Relaxed structures: Pm-3m HfRu(100) on P-421m BaS3(001)

9 cells of HfRu(100) on 2 of BaS3(001), with [001] along [110]; the film is strained by +0.6% and +0.6% in the plane and −0.1% along its normal. The learned potential PET-MAD placed the film on the substrate, for up to three pairs of terminations. DFT then relaxed up to 6 Å on each side of the interface, with the rest of the substrate held and the rest of the film rigid, and the same atoms of each slab alone.

The interface (20 Ba, 36 Hf, 36 Ru and 60 S atoms), relaxed in r2SCAN+rVV10:
152
Lattice="6.8689 6.8689 0 -6.8689 6.8689 0 0 0 48" pbc="T T F"
S -1.218 2.229 7.212
S 1.2 4.654 7.225
S -1.218 9.098 7.212
S 1.2 11.523 7.225
S -0.012 3.437 8.389
S -0.012 10.306 8.389
Ba -0.005 0.014 9.079
Ba -3.438 3.442 9.077
Ba 3.431 3.442 9.077
Ba -0.005 6.883 9.079
S -3.431 6.87 9.949
S 3.437 6.87 9.949
S -2.194 5.627 11.047
S 4.675 5.627 11.047
S -4.672 8.108 11.051
S 2.197 8.108 11.051
S -1.246 2.189 11.313
S 1.236 4.675 11.31
S -1.246 9.058 11.313
S 1.236 11.544 11.31
S -0.002 3.432 12.428
S -0.002 10.301 12.428
Ba 0 0 13.288
Ba -3.434 3.434 13.288
Ba 3.434 3.434 13.288
Ba 0 6.869 13.288
S -3.434 6.869 14.152
S 3.434 6.869 14.152
S -2.204 5.638 15.275
S 4.665 5.638 15.275
S -4.665 8.1 15.275
S 2.204 8.1 15.275
S -1.231 2.204 15.466
S 1.231 4.665 15.466
S -1.231 9.072 15.466
S 1.231 11.534 15.466
S 0 3.434 16.589
S 0 10.303 16.589
Ba 0 0 17.452
Ba -3.434 3.434 17.452
Ba 3.434 3.434 17.452
Ba 0 6.869 17.452
S -3.434 6.869 18.316
S 3.434 6.869 18.316
S -2.204 5.638 19.439
S 4.665 5.638 19.439
S -4.665 8.1 19.439
S 2.204 8.1 19.439
S -1.231 2.204 19.63
S 1.231 4.665 19.63
S -1.231 9.072 19.63
S 1.231 11.534 19.63
S 0 3.434 20.752
S 0 10.303 20.752
Ba 0 0 21.616
Ba -3.434 3.434 21.616
Ba 3.434 3.434 21.616
Ba 0 6.869 21.616
S 3.445 6.842 22.514
S -3.434 6.879 22.462
S -2.214 5.625 23.576
S -4.632 8.103 23.645
S 2.188 8.067 23.624
S -1.231 2.18 23.699
S 4.668 5.631 23.672
S 1.259 4.678 23.841
S -1.25 9.08 23.784
S 1.224 11.528 23.759
S -0.026 3.394 24.866
S 0.008 10.307 24.94
Ba -0.155 6.868 25.706
Ba 3.421 10.265 25.707
Ba -6.723 6.885 25.801
Ba -3.387 10.247 25.793
S 4.628 7.901 27.419
S -1.982 5.277 27.566
S 1.478 2.037 27.885
S -1.231 8.997 27.885
S 1.307 11.475 27.884
S 1.361 6.603 28.55
Hf -0.924 2.083 29.41
Hf 1.163 9.115 29.44
Hf -1.077 6.677 29.532
Hf 3.73 6.804 29.537
Hf 1.313 4.2 29.586
Hf -3.343 4.434 29.572
Hf -5.564 6.733 29.616
Hf -3.273 8.975 29.619
Hf -0.896 11.2 29.555
Ru -0.961 4.381 31.138
Ru 3.611 4.394 31.118
Ru -3.286 6.687 31.149
Ru 1.312 6.676 31.125
Ru 5.922 6.69 31.124
Ru 3.591 8.992 31.104
Ru 1.322 2.094 31.237
Ru -0.964 8.987 31.216
Ru 1.291 11.258 31.221
Hf -0.987 2.11 32.773
Hf -3.26 4.381 32.798
Hf 1.314 4.395 32.792
Hf -5.56 6.679 32.834
Hf -0.97 6.671 32.785
Hf 3.606 6.691 32.76
Hf -3.257 8.977 32.834
Hf 1.322 8.965 32.771
Hf -0.979 11.266 32.808
Ru 1.317 6.682 34.338
Ru 1.307 2.108 34.383
Ru -0.975 4.392 34.363
Ru 3.6 4.402 34.358
Ru -3.261 6.679 34.369
Ru 5.883 6.688 34.36
Ru -0.972 8.966 34.375
Ru 3.602 8.967 34.354
Ru 1.314 11.255 34.38
Hf -0.976 2.103 36.009
Hf -3.266 4.393 36.009
Hf 1.313 4.393 36.009
Hf -5.556 6.683 36.009
Hf -0.976 6.683 36.009
Hf 3.603 6.683 36.009
Hf -3.266 8.972 36.009
Hf 1.313 8.972 36.009
Hf -0.976 11.262 36.009
Ru 1.314 2.099 37.543
Ru -0.975 4.389 37.543
Ru 3.604 4.389 37.543
Ru -3.265 6.678 37.543
Ru 1.314 6.678 37.543
Ru 5.894 6.678 37.543
Ru -0.975 8.968 37.543
Ru 3.604 8.968 37.543
Ru 1.314 11.257 37.543
Hf -0.975 2.098 39.257
Hf -3.265 4.387 39.257
Hf 1.314 4.387 39.257
Hf -5.555 6.677 39.257
Hf -0.975 6.677 39.257
Hf 3.604 6.677 39.257
Hf -3.265 8.966 39.257
Hf 1.314 8.966 39.257
Hf -0.975 11.256 39.257
Ru 1.313 2.096 40.545
Ru -0.977 4.385 40.545
Ru 3.603 4.385 40.545
Ru -3.266 6.675 40.545
Ru 1.313 6.675 40.545
Ru 5.892 6.675 40.545
Ru -0.977 8.965 40.545
Ru 3.603 8.965 40.545
Ru 1.313 11.254 40.545

The strained slab of Pm-3m HfRu(100) alone (36 Hf and 36 Ru atoms), relaxed in r2SCAN+rVV10:
72
Lattice="6.8689 6.8689 0 -6.8689 6.8689 0 0 0 25.6" pbc="T T F"
Hf -1.104 1.77 7.44
Hf -3.403 4.074 7.44
Hf 1.178 4.058 7.445
Hf -5.689 6.346 7.424
Hf -1.119 6.351 7.442
Hf 3.472 6.351 7.444
Hf -3.413 8.633 7.436
Hf 1.178 8.644 7.445
Hf -1.109 10.939 7.445
Ru 1.178 1.777 8.899
Ru -1.113 4.065 8.905
Ru 3.467 4.065 8.909
Ru -3.4 6.353 8.905
Ru 1.178 6.355 8.908
Ru 5.754 6.353 8.906
Ru -1.111 8.642 8.906
Ru 3.468 8.643 8.908
Ru 1.177 10.935 8.898
Hf -1.114 1.774 10.61
Hf -3.401 4.063 10.61
Hf 1.178 4.067 10.61
Hf -5.692 6.353 10.61
Hf -1.11 6.355 10.61
Hf 3.467 6.354 10.609
Hf -3.4 8.644 10.611
Hf 1.178 8.642 10.608
Hf -1.113 10.933 10.61
Ru 1.178 1.773 12.157
Ru -1.112 4.064 12.16
Ru 3.467 4.064 12.161
Ru -3.402 6.354 12.16
Ru 1.178 6.354 12.161
Ru 5.758 6.354 12.16
Ru -1.112 8.644 12.16
Ru 3.468 8.644 12.161
Ru 1.178 10.934 12.158
Hf -1.112 1.775 13.81
Hf -3.401 4.065 13.81
Hf 1.178 4.065 13.81
Hf -5.691 6.354 13.81
Hf -1.112 6.354 13.81
Hf 3.467 6.354 13.81
Hf -3.401 8.644 13.81
Hf 1.178 8.644 13.81
Hf -1.112 10.934 13.81
Ru 1.179 1.771 15.344
Ru -1.111 4.06 15.344
Ru 3.469 4.06 15.344
Ru -3.4 6.35 15.344
Ru 1.179 6.35 15.344
Ru 5.758 6.35 15.344
Ru -1.111 8.64 15.344
Ru 3.469 8.64 15.344
Ru 1.179 10.929 15.344
Hf -1.111 1.769 17.058
Hf -3.401 4.059 17.058
Hf 1.179 4.059 17.058
Hf -5.69 6.349 17.058
Hf -1.111 6.349 17.058
Hf 3.468 6.349 17.058
Hf -3.401 8.638 17.058
Hf 1.179 8.638 17.058
Hf -1.111 10.928 17.058
Ru 1.177 1.768 18.347
Ru -1.112 4.057 18.347
Ru 3.467 4.057 18.347
Ru -3.402 6.347 18.347
Ru 1.177 6.347 18.347
Ru 5.757 6.347 18.347
Ru -1.112 8.636 18.347
Ru 3.467 8.636 18.347
Ru 1.177 10.926 18.347
